Relaxed surfaces of Ir8B8I (C2/m)

Miller indices refer to the conventional cell with roughly a = 7.9 Å, b = 8.0 Å, c = 16.1 Å, beta = 97.0°. A slab's termination, or an adsorbate's site, needn't be the most stable one. Unless it was free, the lattice is the bulk crystal's, which may come from another functional.

A (001) slab with H added as an adsorbate (16 B, 1 H, 2 I and 16 Ir atoms), relaxed in r2SCAN with the first 27 atoms held:
35
Lattice="5.5448 0 0 -0.0644 5.5444 0 0 0 29.523" pbc="T T F"
I 2.06 2.084 5.909
B 2.06 2.084 8.091
B 4.801 4.857 8.478
Ir 0.696 0.704 9.071
Ir 3.444 0.716 9.073
Ir 0.676 3.452 9.073
Ir 3.424 3.464 9.071
B 4.832 2.084 9.936
B 2.028 4.856 9.936
B 3.458 0.698 11.171
B 0.658 3.466 11.171
Ir 2.057 2.081 12.007
Ir 4.798 4.854 12.01
Ir 4.83 2.082 12.072
Ir 2.026 4.854 12.072
B 0.685 0.693 12.916
B 3.429 3.469 12.914
B 2.052 2.076 14.109
B 4.795 4.851 14.107
Ir 0.683 0.691 15.013
Ir 3.455 0.69 14.951
Ir 0.65 3.462 14.951
Ir 3.423 3.463 15.016
B 4.822 2.078 15.852
B 2.022 4.846 15.852
B 3.453 0.688 17.087
B 0.648 3.46 17.087
Ir 2.051 2.075 17.918
Ir 4.823 2.074 17.943
Ir 2.017 4.848 17.942
Ir 4.79 4.847 17.917
B 3.42 3.461 18.826
B 0.68 0.688 18.868
H 0.681 0.686 20.075
I 3.425 3.466 21.023

A (001) slab with H added as an adsorbate (16 B, 1 H, 2 I and 16 Ir atoms), relaxed in r2SCAN with the first 27 atoms held:
35
Lattice="5.5448 0 0 -0.0644 5.5444 0 0 0 29.523" pbc="T T F"
I 2.06 2.084 5.909
B 2.06 2.084 8.091
B 4.801 4.857 8.478
Ir 0.696 0.704 9.071
Ir 3.444 0.716 9.073
Ir 0.676 3.452 9.073
Ir 3.424 3.464 9.071
B 4.832 2.084 9.936
B 2.028 4.856 9.936
B 3.458 0.698 11.171
B 0.658 3.466 11.171
Ir 2.057 2.081 12.007
Ir 4.798 4.854 12.01
Ir 4.83 2.082 12.072
Ir 2.026 4.854 12.072
B 0.685 0.693 12.916
B 3.429 3.469 12.914
B 2.052 2.076 14.109
B 4.795 4.851 14.107
Ir 0.683 0.691 15.013
Ir 3.455 0.69 14.951
Ir 0.65 3.462 14.951
Ir 3.423 3.463 15.016
B 4.822 2.078 15.852
B 2.022 4.846 15.852
B 3.453 0.688 17.087
B 0.648 3.46 17.087
Ir 4.776 4.834 17.91
Ir 2.063 2.088 17.983
Ir 4.803 2.09 17.959
Ir 2.033 4.828 17.959
B 0.643 0.652 18.484
B 3.484 3.525 18.934
H 1.944 1.963 19.523
I 3.533 3.54 21.138

A (001) slab (16 B, 2 I and 16 Ir atoms), relaxed in r2SCAN with the first 27 atoms held:
34
Lattice="5.5448 0 0 -0.0644 5.5444 0 0 0 29.523" pbc="T T F"
I 2.06 2.084 5.909
B 2.06 2.084 8.091
B 4.801 4.857 8.478
Ir 0.696 0.704 9.071
Ir 3.444 0.716 9.073
Ir 0.676 3.452 9.073
Ir 3.424 3.464 9.071
B 4.832 2.084 9.936
B 2.028 4.856 9.936
B 3.458 0.698 11.171
B 0.658 3.466 11.171
Ir 2.057 2.081 12.007
Ir 4.798 4.854 12.01
Ir 4.83 2.082 12.072
Ir 2.026 4.854 12.072
B 0.685 0.693 12.916
B 3.429 3.469 12.914
B 2.052 2.076 14.109
B 4.795 4.851 14.107
Ir 0.683 0.691 15.013
Ir 3.455 0.69 14.951
Ir 0.65 3.462 14.951
Ir 3.423 3.463 15.016
B 4.822 2.078 15.852
B 2.022 4.846 15.852
B 3.453 0.688 17.087
B 0.648 3.46 17.087
Ir 2.056 2.08 17.941
Ir 4.804 2.093 17.944
Ir 2.037 4.829 17.945
Ir 4.785 4.842 17.941
B 0.68 0.688 18.533
B 3.421 3.46 18.92
I 3.445 3.44 21.102

A (001) slab (16 B, 2 I and 16 Ir atoms), relaxed in HSE06+D4 with the first 27 atoms held:
34
Lattice="5.5448 0 0 -0.0644 5.5444 0 0 0 29.523" pbc="T T F"
I 2.06 2.084 5.909
B 2.06 2.084 8.091
B 4.801 4.857 8.478
Ir 0.696 0.704 9.071
Ir 3.444 0.716 9.073
Ir 0.676 3.452 9.073
Ir 3.424 3.464 9.071
B 4.832 2.084 9.936
B 2.028 4.856 9.936
B 3.458 0.698 11.171
B 0.658 3.466 11.171
Ir 2.057 2.081 12.007
Ir 4.798 4.854 12.01
Ir 4.83 2.082 12.072
Ir 2.026 4.854 12.072
B 0.685 0.693 12.916
B 3.429 3.469 12.914
B 2.052 2.076 14.109
B 4.795 4.851 14.107
Ir 0.683 0.691 15.013
Ir 3.455 0.69 14.951
Ir 0.65 3.462 14.951
Ir 3.423 3.463 15.016
B 4.822 2.078 15.852
B 2.022 4.846 15.852
B 3.453 0.688 17.087
B 0.648 3.46 17.087
Ir 2.051 2.075 17.877
Ir 4.802 2.095 17.921
Ir 2.039 4.826 17.921
Ir 4.791 4.846 17.877
B 0.68 0.688 18.473
B 3.421 3.461 18.844
I 3.42 3.46 21.004

A (001) slab with H added as an adsorbate (16 B, 1 H, 2 I and 16 Ir atoms), relaxed in HSE06+D4 with the first 27 atoms held:
35
Lattice="5.5448 0 0 -0.0644 5.5444 0 0 0 29.523" pbc="T T F"
I 2.06 2.084 5.909
B 2.06 2.084 8.091
B 4.801 4.857 8.478
Ir 0.696 0.704 9.071
Ir 3.444 0.716 9.073
Ir 0.676 3.452 9.073
Ir 3.424 3.464 9.071
B 4.832 2.084 9.936
B 2.028 4.856 9.936
B 3.458 0.698 11.171
B 0.658 3.466 11.171
Ir 2.057 2.081 12.007
Ir 4.798 4.854 12.01
Ir 4.83 2.082 12.072
Ir 2.026 4.854 12.072
B 0.685 0.693 12.916
B 3.429 3.469 12.914
B 2.052 2.076 14.109
B 4.795 4.851 14.107
Ir 0.683 0.691 15.013
Ir 3.455 0.69 14.951
Ir 0.65 3.462 14.951
Ir 3.423 3.463 15.016
B 4.822 2.078 15.852
B 2.022 4.846 15.852
B 3.453 0.688 17.087
B 0.648 3.46 17.087
Ir 4.782 4.838 17.827
Ir 2.056 2.08 17.886
Ir 4.801 2.092 17.93
Ir 2.037 4.824 17.93
B 0.642 0.649 18.399
B 3.486 3.527 18.841
H 1.972 1.986 19.423
I 3.519 3.538 21.022

A (001) slab with H added as an adsorbate (16 B, 1 H, 2 I and 16 Ir atoms), relaxed in HSE06+D4 with the first 27 atoms held:
35
Lattice="5.5448 0 0 -0.0644 5.5444 0 0 0 29.523" pbc="T T F"
I 2.06 2.084 5.909
B 2.06 2.084 8.091
B 4.801 4.857 8.478
Ir 0.696 0.704 9.071
Ir 3.444 0.716 9.073
Ir 0.676 3.452 9.073
Ir 3.424 3.464 9.071
B 4.832 2.084 9.936
B 2.028 4.856 9.936
B 3.458 0.698 11.171
B 0.658 3.466 11.171
Ir 2.057 2.081 12.007
Ir 4.798 4.854 12.01
Ir 4.83 2.082 12.072
Ir 2.026 4.854 12.072
B 0.685 0.693 12.916
B 3.429 3.469 12.914
B 2.052 2.076 14.109
B 4.795 4.851 14.107
Ir 0.683 0.691 15.013
Ir 3.455 0.69 14.951
Ir 0.65 3.462 14.951
Ir 3.423 3.463 15.016
B 4.822 2.078 15.852
B 2.022 4.846 15.852
B 3.453 0.688 17.087
B 0.648 3.46 17.087
Ir 2.049 2.073 17.829
Ir 4.792 4.848 17.829
Ir 4.823 2.074 17.902
Ir 2.018 4.847 17.902
B 3.42 3.46 18.722
B 0.681 0.689 18.778
H 0.679 0.687 19.986
I 3.426 3.462 20.898
